Relaxed point defects in In3GaSb4 (I-42m)

Each is one defect in a periodic cell, named by the atoms that it adds and removes. Nearby atoms may have rearranged, and its site needn't be the most stable one. Unless it was free, the lattice is the bulk crystal's, which may come from another functional.

Ga in place of one Sb atom (Ga17In48Sb63, charge -2), relaxed in r2SCAN+rVV10:
128
Lattice="0 -12.8386 -12.8131 -12.8386 0 -12.8131 12.8386 0 -12.8131" pbc="T T T"
In -3.166 -12.834 -35.242
In 3.047 -12.69 -35.091
In 0.148 -9.784 -35.093
Ga 1.505 -11.327 -33.546
Ga 0.12 -12.725 -32.156
In 3.07 -9.773 -32.193
In -3.157 -9.62 -32.02
Ga 0.001 -6.451 -32.04
Sb -1.498 -11.346 -30.505
Sb 4.87 -11.274 -30.522
Sb 1.571 -7.97 -30.522
In 0.004 -9.619 -28.874
In -3.2 -12.811 -28.835
In 6.409 -9.651 -28.846
In -6.41 -9.62 -28.826
In 3.189 -6.429 -28.845
Sb -4.748 -11.165 -27.16
Sb 1.679 -11.164 -27.196
Sb 8.092 -11.16 -27.172
Sb -1.663 -8.097 -27.18
Sb 4.749 -8.09 -27.179
Sb 1.679 -4.747 -27.172
Ga 3.209 -9.633 -25.653
In -6.437 -12.817 -25.593
In 0.009 -12.834 -25.634
Ga -9.619 -9.618 -25.603
Ga -3.207 -9.62 -25.642
Ga 9.641 -9.647 -25.63
In -6.416 -6.418 -25.613
In -0.002 -6.415 -25.62
In 6.417 -6.422 -25.61
Ga 3.191 -3.198 -25.629
In -0.003 -0.002 -25.561
Sb -1.68 -11.157 -24.088
Sb 4.74 -11.15 -24.084
Sb -4.735 -8.108 -24.075
Sb 1.69 -8.102 -24.085
Sb 8.115 -8.1 -24.082
Sb -1.675 -4.728 -24.077
Sb 4.737 -4.725 -24.082
Sb 1.732 -1.657 -24.05
Sb -8.138 -11.186 -24.047
Sb 11.182 -11.104 -24.049
In -3.218 -12.832 -22.422
In -6.457 -9.62 -22.429
In 0.001 -9.625 -22.429
In 6.435 -9.63 -22.42
In -9.616 -6.455 -22.426
In -3.209 -6.414 -22.428
In 3.208 -6.406 -22.421
In 9.646 -6.428 -22.402
In 0.002 -3.168 -22.43
In 6.408 -3.192 -22.403
Sb -4.903 -11.302 -20.766
Sb 1.539 -11.3 -20.763
Sb 7.981 -11.297 -20.762
Sb -1.533 -7.953 -20.761
Sb 4.889 -7.95 -20.765
Sb 11.344 -7.979 -20.805
Sb -4.884 -4.884 -20.759
Sb 1.538 -4.862 -20.764
Sb 7.957 -4.88 -20.77
Sb 4.855 -1.497 -20.806
Sb -7.975 -7.977 -20.724
Sb -1.516 -1.517 -20.733
Ga 6.436 -12.827 -19.232
In -3.219 -9.634 -19.215
In 3.216 -9.624 -19.204
Ga -6.427 -6.429 -19.243
Ga 0.009 -6.407 -19.234
Ga 6.43 -6.414 -19.226
In -9.629 -3.217 -19.212
In -3.198 -3.199 -19.227
In 3.22 -3.167 -19.209
In 9.628 -3.213 -19.204
Ga 6.386 -0.005 -19.229
Sb -1.524 -11.309 -17.671
Sb 4.898 -11.313 -17.668
Sb 7.958 -7.951 -17.683
Sb -4.896 -7.944 -17.671
Sb 1.526 -7.942 -17.67
Sb -7.94 -4.898 -17.671
Sb -1.521 -4.887 -17.672
Sb 4.891 -4.887 -17.686
Sb 11.322 -4.896 -17.682
Sb -4.884 -1.522 -17.67
Sb 1.496 -1.506 -17.692
Sb 7.944 -1.52 -17.683
In 3.221 -0.002 -16.06
In 3.205 -12.828 -16.001
In 0.008 -9.633 -16.003
In -3.203 -6.421 -16.02
In 3.219 -6.412 -16.014
In 9.634 -6.416 -16.02
In -6.421 -3.202 -16.019
In 0.026 -3.202 -16.023
In 6.423 -3.208 -16.022
In 12.834 -3.211 -16.012
In 9.626 -0.004 -16.014
Sb 4.746 -8.093 -14.354
Sb -4.744 -4.745 -14.357
Sb 8.097 -4.743 -14.356
Sb -1.673 -1.673 -14.367
Sb 4.745 -1.666 -14.366
Sb 1.674 -11.162 -14.328
Sb -1.672 -8.091 -14.349
Sb 1.676 -4.748 -14.348
Sb -8.093 -1.671 -14.349
Sb 11.174 -1.663 -14.348
In 0.021 -6.435 -12.78
Ga -3.204 -3.204 -12.824
Ga 3.222 -3.21 -12.828
Ga 9.634 -3.205 -12.823
In 6.426 -0.004 -12.806
Sb -1.684 -4.738 -11.269
Sb 4.735 -4.736 -11.26
Sb -4.739 -1.684 -11.27
Sb 1.686 -1.684 -11.272
Sb 8.114 -1.675 -11.262
Sb 1.656 -8.134 -11.234
In 0.008 -3.219 -9.607
In 6.427 -3.207 -9.613
In 3.215 0.001 -9.614
Sb 1.542 -4.899 -7.951
Sb -1.535 -1.535 -7.953
Sb 4.889 -1.53 -7.945
Ga 0.001 -0.001 -6.414
Sb 1.531 -1.524 -4.856

Ga in place of one Sb atom (Ga17In48Sb63), relaxed in r2SCAN+rVV10:
128
Lattice="0 -12.8386 -12.8131 -12.8386 0 -12.8131 12.8386 0 -12.8131" pbc="T T T"
In -3.176 -12.83 -35.231
In 3.057 -12.675 -35.1
In 0.146 -9.788 -35.105
Ga 1.491 -11.338 -33.559
Ga 0.115 -12.711 -32.079
In 3.084 -9.778 -32.132
In -3.167 -9.616 -32.023
Ga -0.001 -6.46 -32.038
Sb -1.522 -11.334 -30.488
Sb 4.872 -11.292 -30.511
Sb 1.562 -7.979 -30.518
In -9.636 -12.833 -28.812
In -3.212 -12.83 -28.807
In -6.409 -9.624 -28.828
In -0.003 -9.619 -28.842
In 6.407 -9.637 -28.819
In -3.208 -6.421 -28.829
In 3.202 -6.434 -28.818
In -0.007 -3.221 -28.824
Sb -4.749 -11.161 -27.157
Sb 1.676 -11.166 -27.184
Sb 8.089 -11.169 -27.168
Sb -1.671 -8.093 -27.167
Sb 4.744 -8.096 -27.158
Sb 1.673 -4.748 -27.167
In -6.43 -12.834 -25.595
Ga -9.615 -9.613 -25.612
Ga -3.207 -9.624 -25.628
Ga 3.204 -9.639 -25.627
Ga 9.632 -9.641 -25.622
In -6.417 -6.42 -25.616
In -0.002 -6.416 -25.603
In 6.419 -6.419 -25.585
Ga 3.198 -3.198 -25.618
In -0.006 -0.005 -25.583
Sb -8.129 -11.185 -24.072
Sb -1.685 -11.16 -24.078
Sb 4.74 -11.155 -24.071
Sb 11.177 -11.12 -24.066
Sb -4.739 -8.103 -24.077
Sb 1.687 -8.102 -24.074
Sb 8.111 -8.103 -24.073
Sb -1.677 -4.725 -24.07
Sb 4.733 -4.726 -24.074
Sb 1.719 -1.651 -24.059
In -6.448 -9.634 -22.429
In -0.001 -9.631 -22.414
In 6.43 -9.631 -22.405
In -9.63 -6.457 -22.422
In -3.211 -6.416 -22.414
In 3.207 -6.408 -22.407
In 9.644 -6.435 -22.388
In -6.418 -3.212 -22.413
In 0.007 -3.168 -22.416
In 6.406 -3.195 -22.39
Sb -4.907 -11.309 -20.767
Sb 1.532 -11.307 -20.751
Sb 7.975 -11.303 -20.758
Sb -1.536 -7.954 -20.757
Sb 4.887 -7.95 -20.758
Sb 11.349 -7.991 -20.81
Sb -4.891 -4.891 -20.753
Sb 1.532 -4.864 -20.761
Sb 7.952 -4.887 -20.768
Sb 4.848 -1.49 -20.814
Sb -7.989 -7.998 -20.743
Sb -1.493 -1.487 -20.736
Ga 6.43 -12.832 -19.223
In -3.219 -9.644 -19.213
In 3.213 -9.626 -19.196
Ga -6.438 -6.443 -19.211
Ga 0.005 -6.41 -19.227
Ga 6.423 -6.411 -19.217
In -9.638 -3.221 -19.211
In -3.193 -3.191 -19.208
In 3.217 -3.164 -19.215
In 9.629 -3.222 -19.204
Ga 6.387 -0.015 -19.226
Sb -1.529 -11.314 -17.67
Sb 4.896 -11.316 -17.668
Sb -4.894 -7.956 -17.672
Sb 1.522 -7.942 -17.67
Sb 7.955 -7.95 -17.687
Sb -7.953 -4.899 -17.672
Sb -1.526 -4.886 -17.674
Sb 4.885 -4.877 -17.688
Sb 11.319 -4.907 -17.685
Sb -4.888 -1.528 -17.671
Sb 1.501 -1.517 -17.681
Sb 7.943 -1.529 -17.688
In 0.004 -9.634 -16.001
In -3.21 -6.42 -16.004
In 3.212 -6.406 -16.017
In -6.421 -3.212 -16.003
In 0.009 -3.208 -15.997
In 6.419 -3.208 -16.016
In 3.217 -0.011 -16.028
In 9.619 -0.007 -16.013
Sb -1.679 -8.096 -14.354
Sb 4.747 -8.089 -14.366
Sb 8.096 -4.743 -14.36
Sb -8.096 -1.677 -14.353
Sb 4.745 -1.678 -14.351
Sb 11.164 -1.674 -14.357
Sb 1.677 -11.16 -14.338
Sb 1.674 -4.751 -14.344
Sb -4.747 -4.749 -14.349
Sb -1.68 -1.68 -14.347
In 0.005 -6.436 -12.78
Ga -3.211 -3.216 -12.798
Ga 3.216 -3.217 -12.811
Ga 9.631 -3.209 -12.815
In 0.006 0.001 -12.8
In 6.421 -0.006 -12.791
Sb 1.654 -8.132 -11.253
Sb -1.686 -4.748 -11.26
Sb 4.737 -4.748 -11.26
Sb -4.744 -1.69 -11.263
Sb 1.683 -1.689 -11.264
Sb 8.112 -1.68 -11.258
In 0.003 -3.224 -9.598
In -3.22 -0.001 -9.599
In 3.209 -0.002 -9.599
Sb 1.536 -4.908 -7.951
Sb -1.537 -1.541 -7.951
Sb 4.888 -1.536 -7.941
Ga -0.006 -0.011 -6.404
Sb 1.528 -1.534 -4.854

Ga in place of one Sb atom (Ga17In48Sb63, charge -1, atomic moments summing to 0.6 μB), relaxed in r2SCAN+rVV10:
128
Lattice="0 -12.8386 -12.8131 -12.8386 0 -12.8131 12.8386 0 -12.8131" pbc="T T T"
In -3.174 -12.831 -35.236
In 3.05 -12.682 -35.101
In 0.153 -9.789 -35.103
Ga 1.496 -11.339 -33.548
In 3.076 -9.77 -32.16
Ga 0.115 -12.721 -32.11
In -3.162 -9.619 -32.023
Ga -0.004 -6.454 -32.044
Sb -1.513 -11.341 -30.494
Sb 4.868 -11.284 -30.523
Sb 1.561 -7.974 -30.523
In -0.002 -9.619 -28.859
In -3.207 -12.823 -28.821
In 6.404 -9.643 -28.836
In 3.198 -6.433 -28.835
Sb -4.75 -11.165 -27.161
Sb 1.677 -11.164 -27.194
Sb 8.087 -11.163 -27.173
Sb -1.668 -8.093 -27.175
Sb 4.748 -8.091 -27.169
Sb 1.676 -4.75 -27.173
In -6.434 -12.828 -25.597
In 0.008 -12.834 -25.626
Ga -9.617 -9.615 -25.611
Ga -3.209 -9.622 -25.639
Ga 3.206 -9.635 -25.644
Ga 9.634 -9.644 -25.625
In -6.417 -6.418 -25.616
In -0.003 -6.415 -25.614
In 6.42 -6.418 -25.596
Ga 3.191 -3.2 -25.624
In -0.009 -0.002 -25.577
Sb -8.135 -11.186 -24.062
Sb -1.683 -11.156 -24.086
Sb 4.738 -11.152 -24.081
Sb 11.179 -11.113 -24.056
Sb -4.737 -8.105 -24.078
Sb 1.687 -8.103 -24.084
Sb 8.113 -8.102 -24.076
Sb -1.679 -4.727 -24.075
Sb 4.733 -4.725 -24.078
Sb 1.719 -1.654 -24.057
In -3.218 -12.834 -22.42
In -6.452 -9.629 -22.433
In 0 -9.628 -22.424
In 6.43 -9.631 -22.416
In -9.626 -6.451 -22.429
In -3.211 -6.415 -22.422
In 3.205 -6.409 -22.418
In 9.646 -6.433 -22.391
In -6.416 -3.209 -22.42
In 0.003 -3.171 -22.424
In 6.405 -3.194 -22.394
Sb -4.905 -11.304 -20.767
Sb 1.535 -11.302 -20.76
Sb 7.974 -11.299 -20.759
Sb -1.537 -7.955 -20.762
Sb 4.885 -7.952 -20.763
Sb 11.348 -7.989 -20.811
Sb -4.889 -4.888 -20.756
Sb 1.534 -4.865 -20.764
Sb 7.953 -4.885 -20.769
Sb 4.847 -1.495 -20.813
Sb -7.987 -7.989 -20.742
Sb -1.503 -1.5 -20.737
Ga 6.429 -12.83 -19.228
In -3.219 -9.639 -19.214
In 3.212 -9.626 -19.202
Ga -6.435 -6.438 -19.228
Ga 0.004 -6.411 -19.233
Ga 6.425 -6.415 -19.225
In -9.635 -3.217 -19.211
In -3.196 -3.194 -19.215
In 3.218 -3.169 -19.213
In 9.626 -3.217 -19.206
Ga 6.384 -0.011 -19.233
Sb -1.527 -11.312 -17.671
Sb 4.895 -11.314 -17.669
Sb -4.897 -7.95 -17.673
Sb 1.522 -7.943 -17.671
Sb 7.956 -7.95 -17.687
Sb -7.947 -4.898 -17.674
Sb -1.526 -4.889 -17.674
Sb 4.889 -4.885 -17.688
Sb 11.319 -4.901 -17.686
Sb -4.889 -1.526 -17.671
Sb 1.497 -1.515 -17.686
Sb 7.94 -1.524 -17.687
In 3.203 -12.831 -16.001
In 0.004 -9.633 -16.004
In 6.429 -9.622 -16.017
In -3.209 -6.42 -16.01
In 3.215 -6.41 -16.018
In 9.631 -6.418 -16.021
In -6.421 -3.208 -16.01
In 0.014 -3.206 -16.011
In 6.42 -3.208 -16.022
In 12.832 -3.216 -16.014
In 3.219 -0.007 -16.048
In 9.62 -0.005 -16.016
Sb -1.679 -8.096 -14.352
Sb 4.747 -8.09 -14.363
Sb -4.745 -4.744 -14.351
Sb 8.095 -4.743 -14.36
Sb -8.098 -1.678 -14.352
Sb -1.678 -1.678 -14.355
Sb 4.745 -1.671 -14.361
Sb 11.166 -1.67 -14.355
Sb 1.675 -11.16 -14.336
Sb 1.673 -4.75 -14.348
In 0.01 -6.434 -12.784
Ga -3.208 -3.209 -12.806
Ga 3.217 -3.213 -12.825
Ga 9.63 -3.207 -12.821
In 6.423 -0.004 -12.802
Sb -1.686 -4.744 -11.262
Sb 4.735 -4.739 -11.263
Sb -4.744 -1.687 -11.264
Sb 1.686 -1.684 -11.271
Sb 8.111 -1.678 -11.261
Sb 1.654 -8.131 -11.247
In 0.006 -3.218 -9.606
In 3.212 0 -9.609
Sb 1.538 -4.901 -7.952
Sb -1.536 -1.538 -7.954
Sb 4.886 -1.533 -7.945
Ga -0.003 -0.004 -6.412
Sb 1.527 -1.527 -4.856
